Relaxed structures from a DFT study of interstitial Cl in amorphous In-Ga-Zn oxide (In:Ga:Zn = 4:2:3)

They can include metastable forms and reference structures, such as a clean host or a free molecule. Learned potentials proposed many of the starting structures, and made any amorphous part.

A periodic cell (Ga16In32O96Zn24), relaxed in r2SCAN:
168
Lattice="13.0016 0 0 0 13.0016 0 0 0 13.0016" pbc="T T T"
O 4.436 0.142 0.044
Ga 11.238 10.218 0.021
O 7.844 8.661 0.127
In 7.595 10.717 0.262
In 5.268 2.041 0.454
Zn 9.834 4.163 0.525
O 9.717 6.128 0.693
O 1.47 12.513 0.708
O 4.691 7.95 0.831
O 12.653 1.802 0.879
O 11.168 12.036 0.926
O 3.316 2.456 1.092
O 5.889 4.953 1.056
Ga 2.383 4.035 1.16
Ga 4.323 9.724 1.278
O 12.532 7.175 1.356
Zn 1.484 7.029 1.51
Zn 12.737 12.957 1.477
O 3.144 5.635 1.632
O 10.591 9.479 1.616
O 5.787 10.775 1.638
In 8.9 7.813 1.731
Ga 4.915 6.378 1.751
O 8.604 3.077 1.903
In 8.126 0.921 1.963
O 11.169 4.101 2.032
O 8.235 11.696 2.045
Ga 12.72 3.132 2.12
O 6.107 1.285 2.157
Zn 4.986 12.63 2.204
O 2.902 10.104 2.363
Zn 1.998 11.79 2.433
Ga 11.918 8.435 2.494
Zn 10.095 11.33 2.463
O 7.387 6.615 2.584
O 1.276 3.944 2.668
In 7.417 4.57 2.667
O 3.206 0.155 3.096
Zn 10.951 5.667 3.233
O 9.713 0.78 3.296
O 1.783 7.228 3.433
O 10.493 7.541 3.356
O 0.275 12.284 3.413
Zn 3.317 2.087 3.454
O 8.203 9.08 3.504
O 0.06 9.419 3.529
O 4.864 6.697 3.586
In 10.152 2.819 3.657
In 7.006 10.814 3.722
O 12.28 2.39 3.815
Zn 2.126 9.044 3.784
O 4.136 3.818 3.868
In 3.053 5.644 3.906
O 9.342 4.733 4.101
O 5.489 12.164 4.093
In 6.658 7.591 4.273
O 10.62 11.038 4.331
Ga 12.466 10.9 4.421
Zn 0.463 0.861 4.591
O 12.317 5.449 4.591
O 6.838 4.193 4.693
O 1.868 2.242 4.857
In 0.579 3.858 4.906
O 5.83 9.363 4.869
In 9.682 8.674 5.001
In 3.591 12.248 5.003
Ga 5.306 3.286 5.231
O 4.575 1.507 5.271
O 2.842 10.218 5.263
O 7.903 12.074 5.279
In 9.897 12.905 5.26
Ga 8.308 5.073 5.626
Zn 6.254 0.214 5.682
O 9.978 2.106 5.718
O 2.045 5.269 5.739
O 8.165 6.983 5.686
In 12.994 6.826 5.88
O 12.086 0.364 6.018
O 11.429 8.226 6.078
O 1.893 12.97 6.108
O 12.914 10.709 6.229
In 4.823 9.805 6.583
In 2.911 1.797 6.659
O 1.395 8.057 6.673
Ga 11.521 1.988 6.819
O 12.769 3.264 6.783
O 9.054 9.671 6.772
Ga 1.795 9.841 6.765
O 4.873 11.924 6.797
O 6.777 1.565 6.996
O 4.848 3.718 6.963
Zn 3.299 4.818 7.148
O 8.587 4.289 7.208
Zn 8.205 11.405 7.175
Ga 0.46 12.34 7.153
O 9.477 12.922 7.383
In 8.672 2.177 7.497
In 11.525 9.465 7.745
O 12.982 6.013 7.934
In 8.16 8.104 7.862
O 6.114 8.879 7.911
O 3.303 9.289 7.939
O 2.309 3.221 8.114
O 1.471 11.035 8.139
O 3.875 1.029 8.37
O 7.037 6.444 8.362
O 10.601 2.158 8.479
O 3.76 6.224 8.506
O 12.859 0.279 8.607
In 5.676 2.477 8.616
In 0.511 4.096 8.571
O 6.915 11.548 8.618
Ga 5.105 12.566 8.598
In 1.794 7.379 8.655
Zn 5.364 7.257 8.828
O 10.148 8.089 8.784
In 10.792 0.031 9.093
O 10.881 10.891 9.147
O 12.86 8.434 9.219
In 8.15 5.053 9.277
O 7.669 3.003 9.432
In 11.532 6.65 9.388
Ga 2.646 10.409 9.487
O 10.148 5.167 9.647
Zn 2.939 2.087 9.777
In 6.15 9.934 9.813
O 4.366 11.233 9.782
O 5.951 0.732 9.872
O 4.361 3.439 9.996
O 1.8 5.465 9.969
Zn 10.709 3.398 10.121
Ga 3.614 5.089 10.061
O 7.954 8.86 10.067
Zn 7.456 12.558 10.239
O 12.613 3.507 10.299
O 2.318 8.669 10.324
Zn 0.653 12.829 10.326
O 9.142 0.44 10.397
In 9.829 9.586 10.427
O 5.39 8.152 10.672
O 1.779 11.422 10.789
O 11.929 0.54 11.192
O 1.84 1.383 11.183
O 7.329 5.74 11.252
O 12.401 6.507 11.313
In 8.093 2.189 11.352
In 0.319 8.523 11.368
Zn 7.261 7.659 11.545
O 6.592 11.257 11.526
O 4.339 5.718 11.647
Zn 1.029 5.579 11.769
O 11.062 8.691 11.844
Zn 4.649 11.724 11.767
In 0.068 2.329 11.901
O 9.915 3.065 11.913
In 3.695 7.92 11.89
O 6.36 3.095 12.128
O 9.63 10.955 12.113
Ga 5.979 4.928 12.162
In 10.204 0.034 12.27
O 1.789 7.31 12.596
O 3.649 10.134 12.576
Zn 1.791 10.914 12.637
O 1.13 4.014 12.824
Zn 11.241 6.853 12.835
O 0.086 10.016 12.811
O 8.325 0.72 12.913
Zn 2.603 0.865 12.96

A periodic cell (ClGa16In32O96Zn24, charge -1), relaxed in r2SCAN:
169
Lattice="13.0016 0 0 0 13.0016 0 0 0 13.0016" pbc="T T T"
O 4.393 0.141 0.036
Ga 11.205 10.207 0.038
O 7.802 8.63 0.158
In 7.554 10.687 0.274
In 5.223 2.029 0.441
Zn 9.778 4.158 0.552
O 9.677 6.121 0.701
O 4.652 7.967 0.701
O 1.435 12.511 0.725
O 12.547 1.76 0.88
O 11.134 12.015 0.947
O 5.876 4.972 1.034
O 3.283 2.448 1.114
Ga 2.303 4 1.192
Ga 4.288 9.716 1.24
O 12.52 7.181 1.352
Zn 1.455 6.995 1.535
Zn 12.703 12.93 1.511
O 3.032 5.618 1.607
Ga 4.766 6.356 1.562
O 10.571 9.46 1.63
O 5.746 10.77 1.622
In 8.873 7.8 1.768
O 8.54 3.081 1.919
In 8.085 0.921 1.975
O 8.204 11.692 2.044
O 6.065 1.287 2.148
Ga 12.643 3.08 2.131
O 11.11 4.078 2.057
Zn 4.96 12.62 2.212
O 2.876 10.086 2.344
Zn 1.992 11.784 2.441
Ga 11.9 8.419 2.51
Zn 10.053 11.293 2.478
O 1.2 3.866 2.675
In 7.333 4.556 2.684
O 7.504 6.566 2.741
O 3.188 0.148 3.112
O 9.656 0.783 3.317
Zn 10.901 5.637 3.276
O 4.84 6.811 3.308
O 10.493 7.518 3.368
O 0.27 12.282 3.426
Zn 3.31 2.1 3.473
O 1.765 7.221 3.474
O 8.212 9.083 3.509
O 0.043 9.423 3.523
In 10.108 2.805 3.694
In 7.009 10.817 3.732
O 12.235 2.357 3.839
Zn 2.106 9.046 3.782
O 4.11 3.866 3.904
In 3.161 5.772 4.03
O 5.487 12.18 4.088
O 9.336 4.7 4.165
In 6.56 7.566 4.298
O 10.613 11.065 4.331
Ga 12.45 10.899 4.427
Zn 0.459 0.857 4.613
O 12.292 5.434 4.599
O 6.811 4.174 4.724
O 5.86 9.417 4.845
O 1.863 2.236 4.869
In 0.577 3.855 4.886
In 9.637 8.593 5.024
In 3.587 12.242 5.024
O 4.566 1.508 5.248
Ga 5.271 3.296 5.263
O 2.814 10.21 5.264
O 7.892 12.071 5.299
In 9.883 12.893 5.278
Ga 8.278 5.082 5.649
Zn 6.238 0.203 5.692
O 9.946 2.082 5.749
O 8.173 6.992 5.724
O 1.984 5.258 5.761
In 0.006 6.797 5.883
O 12.07 0.358 6.03
Cl 4.759 6.786 6.104
O 11.418 8.191 6.081
O 1.887 12.977 6.125
O 12.891 10.703 6.233
In 4.802 9.721 6.558
In 2.921 1.828 6.672
O 1.356 8.056 6.721
Ga 11.501 1.982 6.833
O 12.743 3.261 6.779
O 9.077 9.664 6.792
Ga 1.782 9.832 6.78
O 4.866 11.881 6.793
O 6.74 1.526 7.043
O 4.737 3.614 7.003
O 8.516 4.268 7.227
Zn 3.303 4.892 7.178
Zn 8.186 11.383 7.186
Ga 0.444 12.339 7.155
O 9.46 12.9 7.402
In 8.635 2.155 7.514
In 11.477 9.448 7.734
In 8.136 8.099 7.873
O 6.127 8.916 7.939
O 12.965 5.998 7.959
O 3.289 9.307 7.954
O 1.437 11.032 8.145
O 2.276 3.203 8.153
O 3.848 0.995 8.382
O 7.022 6.457 8.42
O 10.566 2.144 8.489
O 12.832 0.279 8.609
In 0.479 4.071 8.585
O 6.906 11.554 8.634
Ga 5.094 12.541 8.587
In 5.632 2.447 8.665
O 3.678 6.204 8.675
In 1.735 7.349 8.692
Zn 5.312 7.252 8.772
O 10.115 8.073 8.8
In 10.768 0.016 9.107
O 12.809 8.415 9.245
O 10.869 10.875 9.16
In 8.118 5.036 9.289
In 11.499 6.633 9.396
O 7.633 2.985 9.454
Ga 2.627 10.418 9.481
O 10.119 5.146 9.634
Zn 2.886 2.056 9.778
In 6.13 9.927 9.824
O 4.349 11.226 9.785
O 5.912 0.705 9.906
O 1.716 5.396 10.041
O 4.316 3.397 10.063
Zn 10.666 3.382 10.129
O 7.935 8.861 10.106
Ga 3.531 5.034 10.156
O 12.564 3.455 10.297
O 2.26 8.683 10.318
Zn 7.431 12.549 10.259
Zn 0.624 12.825 10.322
O 9.118 0.427 10.415
In 9.812 9.576 10.437
O 5.358 8.136 10.652
O 1.773 11.444 10.784
O 11.89 0.505 11.193
O 1.793 1.377 11.203
O 7.317 5.724 11.264
O 12.343 6.485 11.333
In 8.076 2.173 11.368
In 0.27 8.504 11.389
O 6.563 11.25 11.54
Zn 7.216 7.648 11.551
O 4.305 5.688 11.708
Zn 0.96 5.562 11.827
In 3.638 7.935 11.827
Zn 4.617 11.737 11.751
In 0.007 2.303 11.914
O 9.884 3.067 11.931
O 11.028 8.679 11.867
O 6.344 3.075 12.138
Ga 5.964 4.903 12.147
O 9.596 10.939 12.129
In 10.177 0.013 12.293
O 1.745 7.307 12.591
O 3.603 10.16 12.554
Zn 1.753 10.926 12.628
O 0.05 10.031 12.796
O 8.306 0.716 12.931
O 1.047 3.977 12.855
Zn 11.196 6.842 12.854
Zn 2.563 0.859 12.967

A periodic cell (ClGa16In32O96Zn24, charge -1), relaxed in HSE06:
169
Lattice="13.0016 0 0 0 13.0016 0 0 0 13.0016" pbc="T T T"
Ga 11.206 10.193 0.034
O 7.787 8.624 0.189
In 7.532 10.668 0.289
In 5.214 1.988 0.396
Zn 9.768 4.182 0.575
O 9.685 6.148 0.707
O 4.602 7.969 0.714
O 1.43 12.515 0.712
O 12.54 1.772 0.876
O 11.134 12 0.934
O 3.292 2.455 1.04
O 5.893 5.017 1.024
Ga 2.292 3.977 1.18
Ga 4.268 9.728 1.233
O 12.537 7.214 1.352
Ga 4.735 6.352 1.55
Zn 1.47 6.999 1.513
Zn 12.695 12.935 1.49
O 3.024 5.591 1.588
O 10.577 9.448 1.628
O 5.73 10.767 1.614
In 8.874 7.795 1.783
O 8.517 3.114 1.938
In 8.092 0.94 1.958
O 8.189 11.69 2.037
O 6.075 1.262 2.092
Ga 12.63 3.078 2.139
O 11.105 4.082 2.077
Zn 4.979 12.612 2.237
O 2.87 10.122 2.335
Zn 1.994 11.826 2.434
Ga 11.899 8.42 2.527
Zn 10.042 11.276 2.463
O 1.213 3.81 2.674
In 7.289 4.567 2.676
O 7.556 6.554 2.794
O 3.209 0.155 3.134
O 9.613 0.821 3.33
Zn 10.905 5.632 3.321
O 4.879 6.746 3.305
O 1.84 7.243 3.427
O 10.5 7.521 3.385
O 0.273 12.296 3.421
Zn 3.299 2.098 3.523
O 8.224 9.086 3.527
O 0.031 9.43 3.538
In 10.097 2.815 3.706
Zn 2.098 9.072 3.764
In 7.024 10.814 3.756
O 12.221 2.377 3.852
O 4.101 3.864 3.92
In 3.17 5.777 4.036
O 5.491 12.161 4.106
O 9.376 4.69 4.224
In 6.558 7.56 4.301
O 10.628 11.133 4.31
Ga 12.449 10.919 4.426
Zn 0.437 0.866 4.617
O 12.354 5.468 4.59
O 6.813 4.161 4.708
O 5.864 9.406 4.847
O 1.844 2.23 4.904
In 0.584 3.859 4.897
In 3.591 12.226 5.033
In 9.612 8.528 5.052
O 4.566 1.517 5.265
Ga 5.269 3.304 5.272
O 2.809 10.213 5.263
O 7.896 12.068 5.303
In 9.873 12.907 5.271
Zn 6.239 0.194 5.708
Ga 8.264 5.07 5.652
O 8.156 6.974 5.731
O 9.942 2.075 5.757
O 2.004 5.251 5.753
In 12.973 6.789 5.947
O 12.08 0.372 6.037
Cl 4.765 6.798 6.1
O 11.398 8.177 6.114
O 1.905 12.962 6.142
O 12.878 10.705 6.23
In 4.823 9.721 6.563
In 2.923 1.806 6.68
O 1.339 8.047 6.749
Ga 11.496 1.984 6.833
O 12.716 3.285 6.78
O 9.055 9.633 6.786
Ga 1.794 9.818 6.778
O 4.873 11.874 6.795
O 4.763 3.618 7.013
O 6.754 1.514 7.062
O 8.469 4.253 7.23
Zn 3.317 4.883 7.175
Zn 8.205 11.375 7.189
Ga 0.445 12.325 7.151
O 9.476 12.89 7.39
In 8.637 2.16 7.513
In 11.482 9.443 7.75
In 8.137 8.106 7.905
O 6.133 8.92 7.95
O 3.302 9.32 7.932
O 12.957 5.988 7.984
O 2.267 3.192 8.135
O 1.421 11.004 8.14
O 3.857 0.993 8.377
O 7.04 6.471 8.445
O 10.557 2.135 8.484
O 12.811 0.243 8.606
In 0.482 4.061 8.58
O 6.916 11.545 8.639
Ga 5.101 12.535 8.587
In 5.641 2.436 8.665
O 3.677 6.209 8.67
In 1.732 7.339 8.704
Zn 5.316 7.258 8.78
O 10.117 8.08 8.813
In 10.756 0.01 9.095
O 10.848 10.868 9.151
In 8.11 5.027 9.288
O 12.803 8.403 9.25
In 11.488 6.636 9.407
O 7.631 2.985 9.469
Ga 2.628 10.419 9.467
O 10.113 5.151 9.578
Zn 2.892 2.06 9.768
In 6.142 9.929 9.828
O 4.361 11.21 9.768
O 5.908 0.698 9.894
O 4.32 3.399 10.042
O 1.729 5.389 10.027
Zn 10.671 3.404 10.118
Ga 3.545 5.037 10.147
O 7.942 8.871 10.119
O 12.568 3.453 10.286
O 2.26 8.684 10.299
Zn 7.428 12.553 10.259
Zn 0.615 12.833 10.324
O 9.121 0.426 10.417
In 9.817 9.577 10.44
O 5.357 8.152 10.661
O 1.803 11.47 10.765
O 11.882 0.515 11.202
O 1.768 1.397 11.185
O 7.318 5.72 11.26
O 12.337 6.486 11.328
In 8.105 2.197 11.378
In 0.268 8.491 11.378
Zn 7.222 7.647 11.556
O 6.571 11.242 11.55
O 4.322 5.689 11.691
Zn 4.614 11.717 11.734
Zn 0.958 5.555 11.806
In 3.636 7.95 11.819
In 12.996 2.311 11.912
O 9.874 3.134 11.919
O 11.024 8.677 11.859
Ga 5.972 4.898 12.145
O 9.597 10.924 12.129
O 6.357 3.071 12.155
In 10.18 12.981 12.277
O 3.593 10.149 12.543
O 1.75 7.306 12.559
Zn 1.743 10.937 12.604
O 0.043 10.034 12.742
O 8.364 0.757 12.933
Zn 2.552 0.863 12.937
O 1.021 3.982 12.858
Zn 11.21 6.864 12.869
O 4.373 0.137 12.988

A periodic cell (Ga16In32O96Zn24), relaxed in HSE06:
168
Lattice="13.0016 0 0 0 13.0016 0 0 0 13.0016" pbc="T T T"
Ga 11.239 10.203 0.019
O 7.834 8.655 0.156
In 7.572 10.696 0.278
In 5.26 2 0.412
Zn 9.825 4.186 0.542
O 9.727 6.153 0.69
O 1.466 12.518 0.698
O 4.651 7.954 0.828
O 12.645 1.814 0.875
O 11.168 12.021 0.915
O 3.328 2.46 1.035
O 5.912 5.008 1.05
Ga 2.368 4.01 1.153
Ga 4.305 9.731 1.27
O 12.548 7.212 1.355
Zn 1.494 7.036 1.489
Zn 12.729 12.962 1.457
O 3.128 5.607 1.625
O 10.596 9.466 1.614
O 5.772 10.768 1.638
Ga 4.867 6.376 1.726
In 8.909 7.809 1.74
In 8.132 0.936 1.943
O 8.583 3.103 1.912
O 8.221 11.696 2.036
O 6.117 1.259 2.103
Ga 12.703 3.128 2.13
O 11.161 4.104 2.053
Zn 5.004 12.62 2.228
O 2.895 10.134 2.351
Zn 10.081 11.31 2.449
Zn 2.002 11.828 2.427
Ga 11.916 8.436 2.514
O 7.458 6.605 2.637
O 1.277 3.899 2.666
In 7.394 4.579 2.665
O 3.228 0.156 3.119
O 9.668 0.817 3.307
Zn 10.95 5.657 3.281
O 1.843 7.248 3.395
O 10.5 7.54 3.374
O 0.282 12.298 3.41
Zn 3.313 2.085 3.5
O 8.21 9.084 3.524
O 0.047 9.429 3.542
O 4.884 6.675 3.561
In 10.142 2.825 3.668
In 7.019 10.811 3.748
O 12.267 2.409 3.83
Zn 2.117 9.068 3.764
O 4.126 3.822 3.882
In 3.06 5.655 3.904
O 9.363 4.716 4.143
O 5.493 12.146 4.112
In 6.651 7.591 4.262
O 10.635 11.112 4.311
Ga 12.464 10.922 4.42
Zn 0.443 0.87 4.595
O 12.368 5.474 4.594
O 6.835 4.183 4.679
O 1.854 2.234 4.886
In 0.591 3.862 4.916
O 5.834 9.35 4.882
In 9.642 8.587 5.037
In 3.594 12.228 5.012
Ga 5.3 3.3 5.238
O 4.577 1.52 5.286
O 2.838 10.217 5.262
O 7.904 12.074 5.283
In 9.886 12.917 5.252
Ga 8.29 5.06 5.627
Zn 6.253 0.211 5.696
O 9.976 2.097 5.726
O 2.073 5.257 5.726
O 8.143 6.964 5.679
In 12.957 6.821 5.938
O 12.099 0.376 6.026
O 11.404 8.215 6.111
O 1.911 12.955 6.126
O 12.903 10.707 6.228
In 4.841 9.803 6.594
In 2.912 1.774 6.665
O 1.374 8.046 6.697
Ga 11.518 1.99 6.817
O 12.748 3.284 6.783
O 9.019 9.639 6.762
Ga 1.805 9.826 6.761
O 4.877 11.913 6.8
O 6.791 1.547 7.022
O 4.88 3.728 6.974
Ga 0.46 12.327 7.15
O 8.545 4.274 7.208
Zn 3.316 4.809 7.151
Zn 8.219 11.397 7.175
O 9.49 12.912 7.369
In 8.673 2.179 7.495
In 11.54 9.461 7.761
In 8.16 8.121 7.907
O 6.116 8.885 7.93
O 3.311 9.292 7.918
O 12.974 6.004 7.957
O 2.302 3.212 8.094
O 1.46 11.009 8.132
O 3.883 1.026 8.365
O 7.062 6.461 8.385
O 10.593 2.148 8.471
O 3.765 6.226 8.51
O 12.837 0.241 8.607
In 5.683 2.468 8.618
In 0.515 4.088 8.564
O 6.923 11.54 8.624
Ga 5.111 12.561 8.598
In 1.797 7.372 8.663
Zn 5.373 7.259 8.838
O 10.154 8.101 8.798
In 10.778 0.025 9.077
O 10.862 10.885 9.134
O 12.858 8.425 9.221
In 8.146 5.043 9.276
O 7.668 3.003 9.446
In 11.525 6.655 9.396
Ga 2.647 10.411 9.474
O 10.145 5.173 9.591
Zn 2.943 2.087 9.767
In 6.16 9.938 9.821
O 4.375 11.217 9.765
O 5.946 0.726 9.863
O 4.362 3.439 9.978
O 1.81 5.459 9.954
Zn 10.715 3.419 10.108
Ga 3.624 5.089 10.058
O 7.964 8.874 10.082
Zn 7.452 12.564 10.24
O 12.62 3.499 10.285
O 2.318 8.671 10.305
Zn 0.642 12.835 10.331
O 9.148 0.437 10.397
In 9.838 9.59 10.43
O 5.393 8.166 10.68
O 1.807 11.446 10.771
O 11.923 0.55 11.206
O 1.819 1.402 11.168
O 7.33 5.737 11.246
O 12.4 6.511 11.306
In 8.121 2.214 11.363
In 0.32 8.511 11.356
O 6.598 11.251 11.538
O 4.356 5.72 11.632
Zn 7.268 7.658 11.552
Zn 1.03 5.575 11.749
O 11.06 8.69 11.836
Zn 4.644 11.707 11.751
In 0.058 2.338 11.899
O 9.904 3.132 11.897
In 3.694 7.933 11.876
O 6.374 3.094 12.15
O 9.632 10.94 12.113
Ga 5.989 4.927 12.164
In 10.208 0 12.254
O 1.796 7.31 12.566
O 3.64 10.126 12.566
Zn 1.782 10.926 12.615
O 1.114 4.018 12.821
Zn 11.258 6.875 12.847
O 0.08 10.019 12.758
O 8.381 0.759 12.911
Zn 2.594 0.869 12.933
O 4.417 0.138 12.999
